Relaxed structures: amorphous Hf70Si30 oxynitride with 50% N

A learned potential made each cell by melting and quenching, and DFT then relaxed it at 0 K.

A cell of the glass, with its volume free (Hf28N32O32Si12), relaxed in r2SCAN+rVV10:
104
Lattice="10.9517 0 0 0 10.9517 0 0 0 10.9517" pbc="T T T"
N 0.519 9.188 0.025
N 9.813 0.45 0.061
N 8.997 2.979 0.102
Hf 5.814 9.494 0.114
O 6.382 3.224 0.173
Si 4.607 6.772 0.202
Hf 0.947 7.046 0.343
O 3.721 2.263 0.634
Hf 1.743 3.048 0.814
N 4.56 5.205 0.932
N 7.924 5.144 0.98
N 8.095 8.545 0.98
N 4.303 10.562 1.141
O 1.843 0.867 1.16
O 10.098 6.602 1.227
O 1.091 4.967 1.303
N 5.079 7.984 1.384
O 7.08 10.941 1.353
Hf 9.993 4.474 1.577
Hf 0.206 10.635 1.573
Hf 8.591 1.408 1.708
O 2.22 7.23 1.997
N 10.729 2.437 2.187
Hf 6.106 4.516 2.16
Si 7.927 9.745 2.22
Hf 3.437 9.065 2.46
Hf 3.641 1.325 2.56
N 9.329 10.626 2.622
N 2.394 3.269 2.816
Hf 8.743 6.809 2.81
O 5.298 2.505 2.912
Hf 2.757 5.458 2.867
N 6.758 6.307 3.017
Si 5.83 7.688 2.967
O 1.41 9.668 3.073
N 7.875 2.688 3.159
O 6.863 9.007 3.258
Si 0.957 2.49 3.435
N 9.631 5.103 3.434
O 4.587 4.949 3.598
N 4.025 10.649 3.622
N 4.383 7.798 3.832
Si 6.49 2.273 4.056
O 9.414 8.091 4.074
N 1.787 1.102 4.151
Si 1.511 10.348 4.631
Hf 9.311 3.436 4.678
N 0.469 3.359 4.831
O 2.153 6.034 4.771
O 6.212 0.924 4.854
O 6.391 3.679 5.003
Si 4.999 4.585 5.166
O 3.832 3.56 5.548
O 2.697 9.516 5.501
N 0.081 10.206 5.535
Hf 4.717 10.618 5.452
Hf 3.748 7.476 5.696
Hf 2.224 2.515 5.768
Hf 0.537 5.238 5.929
Hf 9.838 8.598 5.86
N 8.811 1.874 5.98
N 5.069 5.934 6.12
O 5.317 8.854 6.265
O 3.814 1.226 6.49
N 9.318 4.537 6.513
N 10.738 6.971 6.724
O 8.56 9.984 6.715
Hf 10.079 0.563 6.843
O 0.965 1.533 7.107
N 1.722 4.165 7.321
N 7.568 7.334 7.328
Hf 8.137 3.075 7.445
O 5.834 0.166 7.463
Hf 6.886 9.342 7.55
O 6.114 2.741 7.641
Si 5 1.548 7.666
Hf 9.181 6.26 7.931
O 3.787 7.331 7.876
Hf 5.913 6.191 8.015
O 9.319 1.82 8.595
O 1.886 8.811 8.614
O 10.464 10.098 8.568
Hf 1.852 2.47 8.689
O 4.539 4.94 8.805
Hf 2.445 5.55 8.807
N 3.991 1.857 9.009
N 7.706 4.858 9.095
Si 3.389 8.357 9.137
O 1.68 0.321 9.442
Si 0.908 9.832 9.386
O 7.32 9.82 9.492
O 0.703 6.057 9.592
N 9.274 7.529 9.59
N 4.346 9.673 9.552
N 2.501 3.949 10.041
N 5.88 7.198 9.985
Si 9.873 1.866 10.141
O 0.419 2.533 10.111
Hf 4.57 3.572 10.218
Hf 9.188 9.443 10.188
N 3.095 7.152 10.363
Hf 3.42 0.401 10.485
Si 7.742 4.028 10.624
Hf 7.799 6.85 10.746

A cell of the glass, with its volume free (Hf28N32O32Si12), relaxed in r2SCAN+rVV10:
104
Lattice="10.8027 0 0 0 10.8027 0 0 0 10.8027" pbc="T T T"
N 0.943 1.527 0.011
O 5.894 8.331 0.101
O 3.765 3.413 0.19
N 2.807 6.016 0.282
Hf 10.207 2.881 0.674
Hf 9.623 7.594 0.736
O 9.265 0.853 0.765
Hf 3.039 1.517 0.82
O 0.767 8.396 0.77
Hf 0.32 10.431 0.937
Hf 4.114 7.614 0.985
N 0.68 4.416 1.24
O 5.245 5.979 1.17
Hf 6.448 2.194 1.374
N 4.942 0.613 1.503
N 8.025 6.423 1.51
N 8.353 3.079 1.708
O 2.255 10.593 1.664
Hf 3.914 4.578 1.795
O 7.266 0.696 2.636
O 2.872 2.63 2.643
N 5.748 3.779 2.586
O 9.202 8.507 2.606
N 5.52 8.61 2.591
O 10.778 2.335 2.729
O 3.022 7.925 2.724
Hf 8.048 4.788 2.791
O 0.019 10.415 2.951
Hf 7.377 7.792 3.055
Hf 8.896 1.692 3.237
Hf 0.814 4.085 3.305
O 2.671 5.159 3.32
Hf 2.056 9.74 3.497
Hf 5.62 10.543 3.485
Si 4.327 8.15 3.746
N 9.85 4.903 3.779
Si 5.824 3.284 4.221
O 4.782 6.613 4.204
Si 2.968 2.142 4.256
O 2.041 0.778 4.437
N 7.453 6.103 4.374
O 0.858 8.404 4.432
N 4.683 1.99 4.548
N 7.491 2.846 4.549
N 7.378 9.338 4.532
Hf 9.749 9.511 4.503
N 3.942 9.621 4.483
N 9.476 0.839 5.049
N 1.902 3.216 5.14
Hf 3.125 5.293 5.289
Si 6.025 6.079 5.273
N 5.283 4.473 5.44
Hf 9.585 5.85 5.585
N 9.205 7.848 5.847
Hf 0.54 1.265 5.937
N 0.965 5.773 5.869
O 3.276 7.148 6.023
Si 7.516 8.463 6.049
Hf 8.139 1.921 6.297
N 0.316 10.036 6.349
N 6.177 7.35 6.432
Hf 1.344 7.869 6.355
Hf 4.852 2.5 6.747
O 3.425 1.239 6.829
N 10.142 2.912 6.8
N 6.356 1.157 7.074
Hf 1.072 4.169 7.215
O 3.147 4.353 7.214
N 7.82 9.588 7.299
O 2.628 8.907 7.622
N 9.856 5.28 7.734
Hf 4.466 7.807 7.712
Hf 9.862 9.506 7.844
N 7.698 3.347 7.851
O 1.284 1.582 7.979
Si 6.578 10.526 8.012
Si 9.293 3.707 8.122
N 0.155 7.757 8.142
Hf 2.999 10.762 8.231
N 5.03 9.771 8.271
O 5.122 3.573 8.524
O 2.772 6.701 8.516
Si 9.94 6.576 8.817
N 9.623 0.615 8.873
O 5.176 6.424 9.076
Si 6.636 3.401 9.16
Hf 3.691 4.982 9.205
Si 0.484 0.911 9.256
O 1.606 4.412 9.317
N 1.112 10.125 9.395
O 9.772 3.434 9.644
N 8.621 7.133 9.673
Hf 1.674 8.128 9.653
N 7.099 10.629 9.704
O 3.738 0.785 9.883
O 6.977 4.639 10.108
Si 8.668 0.078 10.197
O 6.502 2.206 10.232
O 0.169 6.338 10.226
O 3.471 8.869 10.358
Hf 6.841 6.53 10.484
Hf 5.256 10.212 10.49
O 9.387 9.447 10.724
Si 1.328 5.227 10.758

A cell of the glass, with its volume free (Hf28N32O32Si12), relaxed in r2SCAN+rVV10:
104
Lattice="10.8754 0 0 0 10.8754 0 0 0 10.8754" pbc="T T T"
Hf 1.412 7.252 0.022
O 9.109 4.011 0.088
Hf 4.261 9.743 0.225
N 1.907 5.261 0.384
O 2.605 0.036 0.513
N 7.5 5.954 0.525
Hf 6.765 0.912 0.928
O 10.045 0.222 1.12
N 6.749 2.99 1.301
N 3.504 3.245 1.301
Hf 5.975 7.049 1.398
O 1.101 1.832 1.749
O 4.484 5.752 1.774
N 4.977 0.305 1.911
Hf 8.48 4.467 1.972
O 4.242 8.578 2.013
Hf 3.088 1.265 2.087
N 1.297 7.285 2.095
O 9.789 5.931 2.255
Hf 2.502 5.252 2.391
O 9.674 3.039 2.587
Hf 5.249 3.82 2.571
O 9.849 8.549 2.661
Si 10.618 7.163 2.828
N 7.57 10.848 2.762
O 1.906 10.326 2.872
Hf 9.668 10.47 2.894
Si 0.239 2.477 2.972
O 6.753 5.168 3.067
O 6.56 7.869 3.165
Hf 2.644 8.508 3.288
Hf 5.664 9.759 3.253
O 1.183 3.802 3.454
O 3.723 4.372 3.832
N 0.026 1.126 4.047
O 2.627 6.653 4.181
N 3.1 1.555 4.291
O 5.799 2.824 4.301
Si 7.66 0.355 4.501
O 10.693 6.861 4.511
O 4.015 9.486 4.562
Hf 6.774 6.436 4.722
Hf 1.664 0.112 4.766
N 8.287 1.866 4.828
O 8.672 5.097 4.846
O 1.501 8.879 5.008
N 8.993 10.24 5.066
N 6.157 10.677 5.11
Hf 2.495 3.497 5.167
Hf 4.86 1.499 5.52
Si 9.548 6.287 5.586
Hf 7.474 3.465 5.741
O 5.618 7.605 5.805
Hf 1.748 7.026 5.907
Hf 9.872 1.331 6.031
N 8.239 7.234 6.098
N 0.795 2.803 6.231
N 6.126 5.135 6.33
O 2.728 5.249 6.384
Hf 4.953 9.341 6.525
O 0.728 0.103 6.585
N 10.748 5.764 6.736
O 6.311 2.258 6.818
N 3.557 2.713 6.824
Hf 8.608 9.235 6.763
Si 10.66 3.975 6.868
N 9.15 3.23 7.008
O 4.599 0.288 7.293
N 2.993 8.436 7.259
O 8.601 0.269 7.595
Hf 4.399 4.472 7.567
N 10.41 8.635 7.588
Hf 6.71 6.679 7.663
N 6.58 8.909 7.966
Hf 1.35 9.714 8.051
Hf 1.887 2.451 8.216
O 4.62 6.469 8.394
N 0.372 4.104 8.512
Si 0.37 5.776 8.486
O 1.808 6.568 8.547
Hf 5.65 1.629 8.623
Si 3.309 7.445 8.637
O 2.021 0.527 8.838
N 7.868 5.351 8.832
O 2.956 4.003 9.133
Si 8.602 0.722 9.198
Hf 9.49 3.219 9.229
N 5.324 3.523 9.152
N 10.204 1.332 9.347
Si 10.099 8.315 9.256
N 7.589 2.155 9.429
N 8.444 8.019 9.618
N 10.383 6.569 9.742
Si 7.1 9.099 9.685
N 0.445 9.218 10.021
Si 8.536 6.348 10.059
N 3.129 8.176 10.133
O 5.234 0.46 10.232
N 7.792 10.559 10.218
O 1.573 2.513 10.325
Hf 6.865 3.994 10.273
Hf 0.703 0.608 10.813
Si 2.567 3.769 10.772
N 6 8.557 10.864

A cell of the glass, with its volume free (Hf28N32O32Si12), relaxed in r2SCAN+rVV10:
104
Lattice="10.9752 0 0 0 10.9752 0 0 0 10.9752" pbc="T T T"
O 0.549 7.542 0.05
O 1.522 1.741 0.294
N 10.956 4.54 0.544
O 6.13 6.633 0.45
O 8.653 6.015 0.584
N 4.932 1.956 0.725
N 2.366 9.044 1.057
N 10.754 10.499 1.065
N 9.328 2.147 1.287
O 8.07 8.89 1.46
Hf 9.143 4.151 1.697
Hf 1.651 5.119 1.686
O 6.445 10.873 1.655
Hf 7.465 7.109 1.83
Si 5.224 0.888 1.944
Hf 4.743 3.673 1.925
Si 9.991 0.745 1.969
N 3.884 5.76 1.963
Hf 0.513 8.66 1.985
Hf 2.077 1.547 2.29
N 2.67 3.416 2.257
Si 3.238 9.491 2.414
N 3.792 0.128 2.454
O 4.447 8.374 2.543
Si 7.568 10.058 2.485
O 0.629 6.672 2.723
N 7.023 4.188 2.785
O 8.793 0.067 2.883
Si 4.399 6.85 3.095
N 0.115 1.309 3.173
N 5.405 2.007 3.341
O 8.735 6.612 3.318
O 9.819 4.112 3.572
O 6.016 6.777 3.587
N 1.987 9.289 3.583
O 10.444 9 3.704
Si 6.729 2.939 3.976
N 7.081 9.537 3.986
N 2.34 1.312 4.464
O 3.436 6.803 4.486
Hf 10.467 7.023 4.538
Hf 0.521 10.652 4.507
Hf 7.544 5.481 4.603
Hf 4.358 0.77 4.728
N 7.945 1.975 4.684
Hf 9.983 2.422 4.66
O 4.387 9.751 4.73
O 2.85 4.041 4.892
Hf 6.019 8.441 5.321
N 6.31 3.94 5.411
Hf 8.034 10.842 5.402
Si 2.168 2.65 5.485
Si 2.626 5.552 5.488
N 0.972 5.899 5.541
Hf 2.806 8.798 5.541
N 10.047 0.483 5.712
N 9.188 5.918 5.863
N 5.922 0.73 6.112
N 0.603 2.97 6.089
O 6.647 6.578 6.158
O 10.175 8.346 6.154
O 1.533 10.157 6.225
O 3.335 2.134 6.617
N 7.389 9.141 6.614
Hf 7.206 2.438 6.798
O 9.228 3.163 6.768
Hf 10.688 4.772 6.803
N 3.631 5.654 6.834
N 4.602 8.839 7.002
Hf 5.541 5.062 7.134
O 1.997 7.863 7.175
Hf 8.633 7.422 7.254
N 8.009 0.77 7.613
Hf 10.404 1.538 7.591
Hf 5.918 10.361 7.714
Hf 0.386 9.157 7.75
Hf 3.753 7.325 8.052
Si 2.997 1.679 8.173
N 6.326 3.545 8.382
N 1.383 1.404 8.46
O 4.381 0.83 8.645
O 10.343 7.611 8.564
O 0.344 4.894 8.734
N 8.478 5.965 8.773
N 10.035 10.541 8.75
N 5.301 6.182 8.931
Si 8.369 10.869 9.024
O 3.255 3.013 9.172
O 7.176 9.774 9.217
N 1.548 9.626 9.407
N 10.249 2.279 9.609
Hf 5.127 2.529 9.784
Hf 1.143 3.352 10.027
Hf 7.04 5.295 9.962
Hf 10.214 6.127 10.003
O 3.057 7.493 9.963
Hf 0.509 0.228 10.202
O 7.978 0.958 10.243
Si 1.885 8.484 10.546
Si 8.9 2.246 10.622
O 8.001 3.627 10.738
O 2.458 4.974 10.796
Hf 4.221 6.058 10.845
O 5.183 4.273 10.905

A cell of the glass, with its volume free (Hf28N32O32Si12), relaxed in r2SCAN+rVV10:
104
Lattice="10.9653 0 0 0 10.9653 0 0 0 10.9653" pbc="T T T"
N 7.238 10.577 0.001
Hf 10.678 8.636 0.111
Si 7.754 6.427 0.166
N 8.64 4.927 0.397
O 8.674 7.786 0.466
O 2.26 0.667 0.623
N 7.37 2.309 0.718
Hf 9.069 0.631 0.85
Hf 3.409 2.21 1.117
N 5.153 0.982 1.21
Hf 4.519 5.414 1.221
N 6.602 6.161 1.422
Hf 6.185 10.234 1.764
O 10.007 2.04 1.893
O 10.691 5.057 1.946
O 0.603 8.01 1.875
O 9.87 10.143 2.102
O 1.96 3.002 2.317
N 3.01 6.34 2.311
O 4.714 3.68 2.449
Hf 8.653 5.21 2.504
N 7.492 0.425 2.74
N 5.598 8.573 2.717
Hf 6.231 2.218 2.815
Si 6.448 7.111 2.883
Hf 1.102 6.084 2.993
O 7.61 3.729 3.124
O 8.108 7.056 3.264
Hf 0.314 2.323 3.371
Hf 0.48 9.277 3.434
Hf 3.833 7.762 3.672
N 0.493 0.383 3.839
Hf 9.124 0.11 3.936
Hf 3.187 3.527 3.925
N 5.39 6.279 3.884
O 2.535 9.432 3.884
N 4.132 1.624 3.973
O 0.317 7.329 4.336
O 1.483 4.744 4.42
O 9.427 5.126 4.42
O 9.719 9.225 4.6
N 9.61 2.034 4.832
O 6.654 2.296 4.837
Hf 2.63 0.351 4.953
Hf 9.306 7.191 5.007
N 1.723 2.371 5.241
Hf 8.208 3.567 5.194
N 3.238 7.061 5.529
O 7.647 10.556 5.459
O 7.492 7.832 5.618
N 3.938 4.064 5.758
Hf 5.015 5.802 5.834
O 6.991 5.067 5.93
Hf 4.976 2.028 5.956
Si 6.878 9.175 6.115
Hf 0.09 1.447 6.247
O 5.316 9.133 6.19
N 3.937 0.43 6.525
O 1.188 10.727 6.46
Hf 2.005 4.149 6.659
Si 2.225 7.443 6.811
O 9.238 6.416 6.852
Si 8.127 0.161 6.997
O 0.725 8.22 6.974
O 6.926 1.217 7.221
N 9.677 0.351 7.436
N 8.303 3.315 7.394
O 5.486 3.192 7.56
O 7.57 9.668 7.605
N 0.231 3.001 7.697
N 1.831 6.094 7.826
Hf 7.596 5.415 7.874
N 5.437 6.033 7.884
O 3.073 8.396 7.93
Hf 4.379 9.931 7.944
Hf 0.185 10.062 8.23
Si 6.826 2.589 8.279
N 2.822 3.261 8.297
Hf 10.665 6.781 8.262
Si 9.689 3.431 8.398
Si 1.424 2.499 8.95
N 9.755 5.034 8.951
N 9.81 8.483 8.974
N 1.261 0.809 9.063
Hf 4.473 4.311 9.061
N 5.716 8.789 9.12
Si 5.533 7.119 9.21
O 6.07 1.508 9.38
N 6.843 3.975 9.429
N 7.23 6.798 9.59
Hf 7.773 8.961 9.613
O 3.736 10.751 9.623
Hf 2.416 7.32 9.684
O 9.22 2.673 9.87
N 1.525 9.245 10.096
N 4.262 6.438 10.236
Si 2.205 10.857 10.158
O 1.002 3.324 10.326
N 0.587 6.65 10.361
O 10.013 10.503 10.449
Si 7.935 3.521 10.65
Hf 10.776 4.825 10.798
Si 6.349 1.158 10.91
N 4.016 3.776 10.957

A cell of the glass, with its volume free (Hf28N32O32Si12), relaxed in r2SCAN+rVV10:
104
Lattice="10.9028 0 0 0 10.9028 0 0 0 10.9028" pbc="T T T"
O 9.942 9.768 0.243
N 4.504 6.865 0.274
Hf 1.094 9.626 0.32
O 5.119 3.012 0.777
N 6.946 5.141 0.879
Hf 8.406 3.289 1.014
N 1.245 7.615 0.983
O 10.301 2.982 1.251
O 3.16 5.063 1.288
O 2.496 2.221 1.41
Hf 1.196 3.765 1.574
N 9.679 6.682 1.554
N 4.636 0.78 1.906
N 4.282 8.836 1.882
Hf 5.923 9.99 1.946
Si 5.464 2.223 2.139
Hf 7.835 6.378 2.337
Si 0.307 6.906 2.253
N 1.542 10.173 2.345
Hf 4.149 6.703 2.379
O 7.075 2.221 2.502
O 7.318 8.426 2.561
O 8.533 4.389 2.884
O 1.032 5.514 2.859
Si 3.004 9.407 2.901
Hf 2.952 1.431 3.262
O 5.87 6.382 3.342
N 9.147 10.683 3.308
O 1.139 2.712 3.38
O 4.68 2.86 3.426
O 2.905 7.868 3.653
N 0.26 7.726 3.784
Hf 0.016 9.992 3.808
O 6.497 10.706 3.78
Hf 7.952 1.136 4.05
O 3.494 5.393 4.081
N 3.407 10.456 4.18
Hf 7.791 9.186 4.365
N 8.491 6.651 4.61
Hf 8.611 4.346 4.819
Hf 1.933 6.451 4.774
O 0.545 0.623 5.056
O 2.945 2.404 5.081
Si 10.034 7.389 5.068
Hf 4.338 3.9 5.166
O 9.028 2.292 5.336
N 6.591 4.229 5.288
O 9.648 8.969 5.306
Hf 0.937 2.821 5.351
Hf 6.395 6.529 5.364
N 10.522 4.425 5.493
N 6.118 8.575 5.595
O 7.803 0.011 5.919
Hf 3.74 9.572 5.912
N 0.279 6.891 6.31
O 3.095 7.501 6.385
N 1.989 4.667 6.453
O 4.91 5.571 6.49
Si 0.768 0.251 6.671
Si 0.37 5.229 6.733
N 1.822 9.863 6.758
N 4.846 10.9 7.006
N 4.516 3.016 7.231
O 7.378 6.306 7.205
Hf 6.589 9.795 7.211
Hf 8.728 1.516 7.289
N 1.193 1.79 7.265
O 6.747 2.015 7.338
O 10.155 10.837 7.304
Hf 6.465 4.124 7.395
O 8.507 3.739 7.558
Si 5.179 1.5 7.741
Hf 1.43 8.153 7.743
O 8.288 8.708 7.881
Hf 2.73 3.514 8.113
Hf 4.333 6.612 8.147
O 10.744 4.97 8.278
Si 7.382 7.446 8.437
N 5.768 8.136 8.542
O 7.785 0.158 8.787
Si 9.614 3.847 8.803
N 10.059 2.248 8.878
Si 0.747 1.601 8.994
N 2.913 7.756 9.115
N 6.152 5.129 9.191
N 0.003 8.107 9.205
Hf 9.664 9.775 9.222
N 3.449 5.018 9.267
N 5.27 1.339 9.428
O 0.527 0.044 9.502
N 2.126 2.299 9.686
N 8.154 7.008 9.865
Si 6.723 0.644 10.07
N 8.931 4.523 10.182
Si 7.499 5.483 10.204
Hf 4.521 8.841 10.38
Hf 10.161 6.56 10.466
Hf 2.413 6.349 10.63
N 3.005 10.237 10.595
Hf 3.613 1.236 10.816
O 7.62 1.746 10.871
Hf 4.92 4.804 10.852
O 0.763 5.117 10.851
N 6.231 10.106 10.854
